Relaxed point defects in FeGeSi30 (P1)

Each is one defect in a periodic cell, named by the atoms that it adds and removes. Nearby atoms may have rearranged, and its site needn't be the most stable one. Unless it was free, the lattice is the bulk crystal's, which may come from another functional.

Mn in place of one Fe atom (FeGe2MnSi60, charge +3, atomic moments summing to 4.7 μB), loosely relaxed in r2SCAN:
64
Lattice="5.1526 -2.0226 -8.5232 5.155 -8.7595 -0.0009 -12.0228 -8.759 -0.0014" pbc="T T T"
Si -0.839 -17.306 -8.517
Si 2.576 -8.592 -8.505
Si 2.536 -14.483 -8.001
Si -5.12 -12.345 -7.996
Si 3.46 -12.318 -8.01
Si 5.994 -5.745 -7.985
Si -4.286 -15.992 -7.451
Si -1.742 -9.379 -7.468
Si 6.855 -9.4 -7.456
Si -0.863 -7.207 -7.451
Ge -0.852 -13.153 -6.955
Si -0.003 -10.887 -6.941
Si 8.558 -10.903 -6.897
Ge 2.569 -4.391 -6.931
Si 0.881 -14.673 -6.373
Si -5.157 -8.096 -6.364
Si 4.311 -5.918 -6.384
Si 3.423 -8.11 -6.344
Si -4.298 -11.789 -5.86
Si 4.281 -11.775 -5.857
Si -3.445 -9.614 -5.829
Si 5.151 -9.607 -5.842
Si -3.426 -15.496 -5.325
Si -2.596 -13.301 -5.312
Si -0.015 -6.732 -5.321
Si 0.824 -4.55 -5.31
Si -7.726 -10.439 -4.78
Si 0.887 -10.432 -4.803
Si -6.87 -8.261 -4.772
Si 1.7 -8.241 -4.772
Si -6.021 -11.966 -4.288
Si 2.569 -11.973 -4.279
Si -3.436 -5.4 -4.245
Si 5.152 -5.407 -4.242
Si -5.143 -15.668 -3.734
Si -2.551 -9.088 -3.709
Si 6.029 -9.093 -3.723
Si -1.72 -6.903 -3.728
Si -1.721 -12.812 -3.201
Si -0.87 -10.633 -3.228
Si 1.693 -4.053 -3.191
Si 2.553 -1.869 -3.204
Si -0.004 -14.321 -2.676
Si 3.424 -5.561 -2.672
Si -6.028 -7.728 -2.631
Si 2.568 -7.735 -2.647
Si 4.266 -9.29 -2.171
Si -5.155 -11.497 -2.129
Si -4.321 -9.285 -2.14
Si -1.725 -2.728 -2.134
Si -4.296 -15.179 -1.608
Si -3.43 -12.989 -1.607
Si -0.86 -6.444 -1.602
Si -0.012 -4.233 -1.582
Si -8.595 -10.115 -1.093
Si 0.008 -10.113 -1.113
Si -7.747 -7.93 -1.058
Si 0.864 -7.93 -1.056
Si -6.889 -11.652 -0.575
Si -3.441 -2.908 -0.556
Si -7.76 -13.829 -0.542
Si -4.337 -5.082 -0.54
Mn -12.019 -8.761 -0.001
Fe -3.424 -8.777 -0.012

Mn in place of one Fe atom (FeGe2MnSi60, charge +1, atomic moments summing to 2.5 μB), relaxed in r2SCAN:
64
Lattice="5.1526 -2.0226 -8.5232 5.155 -8.7595 -0.0009 -12.0228 -8.759 -0.0014" pbc="T T T"
Si -0.837 -17.311 -8.513
Fe 1.723 -10.786 -8.519
Si 2.533 -8.694 -8.523
Si 2.567 -14.468 -7.993
Si -5.108 -12.338 -7.991
Si 3.361 -12.247 -8.03
Si 5.992 -5.737 -7.991
Si -4.292 -15.993 -7.452
Si 6.841 -9.405 -7.464
Si -0.869 -7.23 -7.464
Si -1.711 -9.42 -7.45
Si 0.084 -10.892 -6.999
Ge -0.845 -13.12 -6.936
Si 8.559 -10.901 -6.907
Ge 2.566 -4.395 -6.939
Si 0.884 -14.668 -6.385
Si -5.149 -8.096 -6.358
Si 3.41 -8.109 -6.398
Si 4.307 -5.927 -6.382
Si 4.271 -11.791 -5.888
Si -4.294 -11.786 -5.849
Si -3.428 -9.607 -5.835
Si 5.128 -9.611 -5.849
Si -3.434 -15.499 -5.319
Si -2.59 -13.31 -5.307
Si -0.017 -6.742 -5.329
Si 0.814 -4.549 -5.309
Si -7.719 -10.437 -4.787
Si 0.86 -10.443 -4.816
Si -6.868 -8.252 -4.765
Si 1.704 -8.257 -4.796
Si -6.014 -11.963 -4.267
Si 2.565 -11.965 -4.291
Si 5.152 -5.399 -4.25
Si -3.436 -5.403 -4.246
Si -5.151 -15.668 -3.725
Si -2.58 -9.099 -3.696
Si 6.02 -9.097 -3.729
Si -1.719 -6.916 -3.724
Si -1.717 -12.805 -3.19
Si -0.866 -10.615 -3.215
Si 1.699 -4.052 -3.193
Si 2.559 -1.865 -3.204
Si 2.551 -7.74 -2.659
Si -5.16 -5.568 -2.664
Si 3.424 -5.565 -2.671
Si -5.995 -7.756 -2.632
Si 4.253 -9.292 -2.177
Si -5.137 -11.452 -2.131
Si -1.735 -2.734 -2.138
Si -4.26 -9.25 -2.028
Si -4.281 -15.174 -1.601
Si -3.432 -12.972 -1.593
Si -0.885 -6.431 -1.587
Si -0.014 -4.237 -1.592
Si -8.577 -10.111 -1.091
Si -0.026 -10.119 -1.078
Si -7.723 -7.921 -1.054
Si 0.84 -7.934 -1.067
Si 1.689 -11.661 -0.569
Si -6.863 -11.648 -0.564
Si -7.754 -13.821 -0.54
Si -4.31 -5.094 -0.531
Mn 0.006 -0.009 -0.011

Mn in place of one Fe atom (FeGe2MnSi60, charge -1, atomic moments summing to 3.7 μB), relaxed in r2SCAN:
64
Lattice="5.1526 -2.0226 -8.5232 5.155 -8.7595 -0.0009 -12.0228 -8.759 -0.0014" pbc="T T T"
Si -0.853 -17.397 -8.463
Si 2.532 -8.701 -8.511
Si 2.555 -14.462 -8.005
Si -5.043 -12.284 -7.998
Si 3.353 -12.235 -8.038
Si 6.03 -5.685 -7.991
Si -1.708 -9.421 -7.452
Si -0.879 -7.219 -7.473
Si 7.713 -7.233 -7.454
Si 6.8 -9.399 -7.445
Si 0.094 -10.894 -7.004
Ge -0.844 -13.132 -6.942
Si 8.551 -10.806 -6.911
Ge 2.586 -4.324 -6.935
Si 0.881 -14.683 -6.382
Si -5.146 -8.098 -6.36
Si 3.397 -8.077 -6.391
Si 4.314 -5.894 -6.397
Si 4.262 -11.774 -5.891
Si 5.105 -9.582 -5.857
Si -4.269 -11.805 -5.847
Si -3.423 -9.614 -5.829
Si -3.441 -15.506 -5.312
Si -2.58 -13.317 -5.289
Si -0.038 -6.722 -5.338
Si 0.818 -4.533 -5.319
Si -7.759 -10.431 -4.773
Si 0.863 -10.435 -4.823
Si -6.868 -8.257 -4.759
Si 1.674 -8.226 -4.811
Si -6.024 -11.958 -4.289
Si 2.555 -11.979 -4.296
Si -3.44 -5.407 -4.257
Si 5.148 -5.4 -4.249
Si -5.164 -15.687 -3.713
Si -2.568 -9.098 -3.697
Si 5.978 -9.112 -3.726
Si -1.721 -6.904 -3.716
Si -1.695 -12.826 -3.18
Si -0.86 -10.625 -3.216
Si 1.698 -4.048 -3.187
Si 2.55 -1.852 -3.175
Si 2.551 -7.765 -2.69
Si -5.139 -5.573 -2.651
Si 3.418 -5.58 -2.662
Si -5.989 -7.758 -2.629
Si -5.124 -11.484 -2.153
Si 3.413 -11.469 -2.176
Si 4.239 -9.285 -2.173
Si -4.262 -9.274 -2.056
Si -4.303 -15.204 -1.572
Si -3.428 -13.006 -1.606
Si -0.877 -6.416 -1.576
Si -0.02 -4.206 -1.583
Si -8.529 -10.155 -1.072
Si -0.019 -10.109 -1.08
Si -7.718 -7.944 -1.055
Si 0.853 -7.921 -1.073
Si -6.838 -11.686 -0.583
Si 1.71 -11.641 -0.566
Si -7.73 -13.867 -0.522
Si -4.293 -5.081 -0.519
Fe -3.443 -8.769 -0.023
Mn -0.015 -0.095 -0.003

Mn in place of one Fe atom (FeGe2MnSi60, atomic moments summing to 3.1 μB), relaxed in r2SCAN:
64
Lattice="5.1526 -2.0226 -8.5232 5.155 -8.7595 -0.0009 -12.0228 -8.759 -0.0014" pbc="T T T"
Si -0.889 -17.342 -8.464
Si 2.563 -14.469 -7.997
Si -5.123 -12.342 -8.04
Si 3.361 -12.246 -8.04
Si 6 -5.741 -7.998
Si 6.826 -9.407 -7.46
Si -0.862 -7.222 -7.459
Si -1.713 -9.412 -7.445
Si 7.718 -7.238 -7.449
Si 0.085 -10.887 -7.003
Ge -0.848 -13.118 -6.94
Si 8.576 -10.816 -6.863
Ge 2.599 -4.335 -6.944
Si 0.879 -14.669 -6.382
Si -5.158 -8.083 -6.353
Si 3.403 -8.097 -6.398
Si 4.306 -5.913 -6.39
Si -4.322 -11.784 -5.883
Si 4.271 -11.787 -5.896
Si 5.121 -9.601 -5.878
Si -3.44 -9.607 -5.836
Si -3.441 -15.497 -5.313
Si -2.609 -13.3 -5.319
Si -0.008 -6.732 -5.322
Si 0.832 -4.536 -5.323
Si 0.866 -10.441 -4.82
Si 1.712 -8.25 -4.782
Si -7.738 -10.422 -4.743
Si -6.867 -8.241 -4.746
Si -6.021 -11.957 -4.274
Si 2.564 -11.977 -4.298
Si -3.437 -5.404 -4.251
Si 5.152 -5.4 -4.251
Si 6.023 -9.117 -3.769
Si -5.159 -15.679 -3.717
Si -2.581 -9.102 -3.699
Si -1.72 -6.916 -3.725
Si -1.729 -12.813 -3.196
Si -0.866 -10.623 -3.22
Si 1.705 -4.058 -3.191
Si 2.562 -1.864 -3.179
Si -0.001 -14.317 -2.662
Si 3.431 -5.577 -2.661
Si 2.602 -7.775 -2.649
Si -5.999 -7.743 -2.615
Si 4.326 -9.337 -2.195
Si -1.726 -2.738 -2.165
Si -5.134 -11.462 -2.137
Si -4.265 -9.255 -2.033
Si -4.325 -15.193 -1.569
Si -3.443 -12.995 -1.594
Si -0.869 -6.448 -1.588
Si -0.015 -4.249 -1.598
Si -8.567 -10.121 -1.073
Si -0.018 -10.122 -1.084
Si 0.87 -7.944 -1.074
Si -7.737 -7.92 -1.044
Si -6.862 -11.647 -0.574
Si 1.714 -11.645 -0.569
Si -7.751 -13.817 -0.526
Si -4.298 -5.08 -0.527
Fe -3.432 -8.765 -0.004
Si -2.616 -6.675 -0.002
Mn -0.04 -0.04 -0.004

One interstitial H atom (Fe2Ge2HSi60, charge +1), relaxed in HSE06:
65
Lattice="5.1526 -2.0226 -8.5232 5.155 -8.7595 -0.0009 -12.0228 -8.759 -0.0014" pbc="T T T"
H 3.108 -10.422 -8.273
Si 2.525 -14.483 -8.021
Si -5.22 -12.257 -8.043
Si 3.374 -12.278 -8.044
Si 6 -5.714 -8.009
Si -1.725 -9.397 -7.478
Si 6.874 -9.42 -7.474
Si -0.875 -7.21 -7.469
Si 7.724 -7.231 -7.48
Ge -0.856 -13.146 -6.967
Si 0.034 -10.893 -6.967
Si 8.655 -10.899 -7.009
Ge 2.591 -4.375 -6.954
Si 0.864 -14.695 -6.396
Si -5.171 -8.124 -6.413
Si 3.427 -8.111 -6.41
Si 4.316 -5.926 -6.403
Si -4.32 -11.791 -5.9
Si 4.289 -11.797 -5.896
Si 5.152 -9.613 -5.862
Si -3.445 -9.619 -5.846
Si -3.439 -15.509 -5.346
Si -2.617 -13.306 -5.338
Si -0.004 -6.741 -5.336
Si 0.839 -4.551 -5.331
Si -7.733 -10.448 -4.832
Si 0.894 -10.438 -4.814
Si -6.873 -8.269 -4.8
Si 1.724 -8.249 -4.798
Si -6.025 -11.964 -4.3
Si 2.584 -11.977 -4.294
Si -3.438 -5.407 -4.268
Si 5.153 -5.412 -4.262
Si -5.151 -15.685 -3.744
Si -2.547 -9.096 -3.725
Si 6.001 -9.108 -3.719
Si -1.714 -6.906 -3.73
Si -1.74 -12.817 -3.219
Si -0.864 -10.638 -3.23
Si 1.704 -4.055 -3.205
Si 2.56 -1.865 -3.234
Si -0.018 -14.333 -2.695
Si -6.023 -7.752 -2.656
Si 2.583 -7.765 -2.656
Si 3.422 -5.576 -2.682
Si -5.161 -11.472 -2.146
Si 3.443 -11.46 -2.15
Si -4.285 -9.266 -2.109
Si 4.317 -9.258 -2.053
Si -4.316 -15.196 -1.607
Si -3.459 -12.998 -1.622
Si -0.87 -6.422 -1.595
Si -0.011 -4.225 -1.603
Si -8.618 -10.122 -1.099
Si 0.002 -10.137 -1.097
Si -7.748 -7.937 -1.075
Si 0.853 -7.937 -1.075
Si -7.743 -13.858 -0.553
Si -6.902 -11.663 -0.589
Si -4.34 -5.097 -0.559
Si -3.436 -2.919 -0.577
Si -6.047 -15.427 -0.019
Fe -3.467 -8.799 -0.019
Si -2.63 -6.667 -0.019
Fe 0.001 -0.01 -0.007

One interstitial H atom (Fe2Ge2HSi60, atomic moments summing to 2.5 μB), relaxed in HSE06:
65
Lattice="5.1526 -2.0226 -8.5232 5.155 -8.7595 -0.0009 -12.0228 -8.759 -0.0014" pbc="T T T"
Fe 1.829 -10.81 -8.511
H 3.331 -10.493 -8.232
Si 2.543 -14.468 -8.018
Si -5.174 -12.291 -8.02
Si 3.529 -12.32 -8.023
Si 6 -5.719 -8.012
Si -1.768 -9.406 -7.452
Si 6.853 -9.43 -7.478
Si -0.883 -7.225 -7.475
Si 7.707 -7.244 -7.475
Si -0.016 -10.903 -7.062
Ge -0.895 -13.134 -6.957
Si 8.599 -10.911 -6.966
Ge 2.572 -4.39 -6.956
Si -0.024 -16.857 -6.394
Si 0.855 -14.668 -6.406
Si 3.431 -8.09 -6.405
Si 4.316 -5.916 -6.399
Si -4.324 -11.785 -5.879
Si 4.325 -11.825 -5.864
Si 5.141 -9.619 -5.865
Si -3.468 -9.599 -5.817
Si -3.468 -15.504 -5.34
Si -2.631 -13.312 -5.322
Si -0.027 -6.757 -5.333
Si 0.85 -4.581 -5.3
Si 0.85 -10.453 -4.891
Si -1.747 -17.009 -4.807
Si -7.745 -10.439 -4.824
Si 1.704 -8.268 -4.822
Si 1.705 -14.165 -4.273
Si -6.038 -11.96 -4.292
Si 2.559 -11.972 -4.319
Si 5.149 -5.4 -4.27
Si -5.169 -15.674 -3.737
Si -2.612 -9.102 -3.662
Si 6.001 -9.105 -3.735
Si -1.737 -6.921 -3.727
Si -0.869 -10.627 -3.254
Si -1.737 -12.812 -3.212
Si 1.739 -4.062 -3.199
Si 2.557 -1.861 -3.225
Si -0.024 -14.337 -2.687
Si -6.057 -7.754 -2.666
Si 2.567 -7.769 -2.685
Si 3.435 -5.59 -2.681
Si -5.187 -11.466 -2.155
Si -1.704 -2.726 -2.181
Si 4.284 -9.282 -2.131
Si -4.373 -9.262 -2.048
Si -4.321 -15.166 -1.607
Si -3.46 -12.967 -1.619
Si -0.852 -6.408 -1.613
Si 0.015 -4.222 -1.624
Si 0.058 -10.161 -1.135
Si -8.615 -10.111 -1.096
Si -7.77 -7.914 -1.065
Si 0.856 -7.942 -1.089
Si -6.914 -11.666 -0.587
Si -4.323 -5.104 -0.554
Si -3.411 -2.933 -0.6
Si -7.759 -13.853 -0.547
Si -6.031 -15.357 -0.006
Fe 5.145 -8.768 -0.021
Si -2.571 -6.596 -0.014

One interstitial H atom (Fe2Ge2HSi60, charge -1), relaxed in HSE06:
65
Lattice="5.1526 -2.0226 -8.5232 5.155 -8.7595 -0.0009 -12.0228 -8.759 -0.0014" pbc="T T T"
H 0.467 -9.966 -8.509
Fe 1.639 -10.912 -8.337
Si 3.442 -12.279 -8.111
Si 2.593 -14.48 -8.014
Si -5.238 -12.275 -8.038
Si 5.971 -5.735 -8.017
Si 6.853 -9.442 -7.473
Si -0.886 -7.266 -7.478
Si 7.7 -7.247 -7.476
Si -1.882 -9.401 -7.402
Ge -0.864 -13.133 -6.969
Si 8.642 -10.919 -7.004
Si -0.109 -10.829 -6.998
Ge 2.573 -4.403 -6.964
Si 3.393 -8.154 -6.451
Si -0.076 -16.853 -6.382
Si 0.877 -14.684 -6.414
Si 4.289 -5.966 -6.403
Si -4.35 -11.796 -5.886
Si 4.283 -11.839 -5.935
Si 5.124 -9.643 -5.861
Si -3.546 -9.593 -5.785
Si -3.48 -15.507 -5.333
Si -2.626 -13.312 -5.335
Si -0.023 -6.776 -5.338
Si 0.821 -4.579 -5.326
Si 0.849 -10.456 -4.859
Si -1.766 -17.011 -4.763
Si -7.743 -10.454 -4.826
Si 1.718 -8.277 -4.801
Si -6.037 -11.976 -4.268
Si 2.564 -11.99 -4.332
Si -3.455 -5.429 -4.258
Si 5.126 -5.418 -4.264
Si -5.186 -15.69 -3.729
Si -2.631 -9.128 -3.657
Si 5.984 -9.125 -3.722
Si -1.733 -6.952 -3.725
Si -1.747 -12.829 -3.207
Si -0.877 -10.639 -3.244
Si 1.694 -4.087 -3.202
Si 2.543 -1.888 -3.229
Si 2.568 -7.787 -2.655
Si -5.187 -5.598 -2.664
Si 3.411 -5.598 -2.674
Si -6.004 -7.804 -2.634
Si -1.716 -2.742 -2.175
Si -5.15 -11.434 -2.137
Si 4.302 -9.288 -2.052
Si -4.252 -9.232 -1.914
Si -4.328 -15.196 -1.597
Si -3.465 -12.992 -1.596
Si -0.921 -6.472 -1.568
Si -0.033 -4.28 -1.614
Si 0.041 -10.177 -1.123
Si -8.63 -10.133 -1.095
Si 0.835 -7.96 -1.08
Si -7.761 -7.94 -1.061
Si -6.903 -11.677 -0.591
Si -3.433 -2.946 -0.603
Si -7.756 -13.869 -0.544
Si -4.288 -5.135 -0.536
Si -6.063 -15.44 -0.002
Si -2.694 -6.802 -0.018
Fe -0.015 -0.027 -0.007
